Relaxed structures: Pnnm FeAs2(010) on P63mc ZnO(11-20)

2 cells of FeAs2(010) on 1 of ZnO(11-20), with [100] along [0001]; the film is strained by −0.8% and −2.2% in the plane and +0.6% along its normal. The learned potential PET-MAD placed the film on the substrate, for up to three pairs of terminations. DFT then relaxed up to 6 Å on each side of the interface, with the rest of the substrate held and the rest of the film rigid, and the same atoms of each slab alone.

The strained slab of Pnnm FeAs2(010) alone (32 As and 16 Fe atoms), relaxed in r2SCAN+rVV10:
48
Lattice="5.2019 0 0 0 5.5981 0 0 0 35.84" pbc="T T F"
As 3.489 0.643 6.541
As 3.489 3.442 6.54
Fe 5.093 2.043 7.573
Fe 5.093 4.841 7.573
As 1.636 0.643 8.247
As 1.636 3.442 8.247
As 4.22 2.043 9.638
As 4.22 4.842 9.638
Fe 2.548 0.643 10.443
Fe 2.548 3.442 10.443
As 0.877 2.042 11.27
As 0.877 4.841 11.27
As 3.466 0.647 12.605
As 3.466 3.446 12.605
Fe 5.147 2.039 13.433
Fe 5.147 4.838 13.433
As 1.625 0.643 14.259
As 1.625 3.442 14.259
As 4.224 2.043 15.597
As 4.224 4.842 15.597
Fe 2.545 0.64 16.425
Fe 2.545 3.439 16.425
As 0.863 2.043 17.252
As 0.863 4.842 17.252
As 3.466 0.647 18.591
As 3.466 3.446 18.591
Fe 5.147 2.039 19.419
Fe 5.147 4.838 19.419
As 1.625 0.643 20.245
As 1.625 3.442 20.245
As 4.224 2.043 21.583
As 4.224 4.842 21.583
Fe 2.545 0.64 22.411
Fe 2.545 3.439 22.411
As 0.863 2.043 23.237
As 0.863 4.842 23.237
As 3.479 0.643 24.555
As 3.479 3.442 24.555
Fe 5.14 2.042 25.381
Fe 5.14 4.841 25.381
As 1.615 0.642 26.177
As 1.615 3.442 26.177
As 4.197 2.043 27.562
As 4.197 4.842 27.562
Fe 2.473 0.642 28.254
Fe 2.473 3.441 28.254
As 0.866 2.047 29.252
As 0.866 4.847 29.252
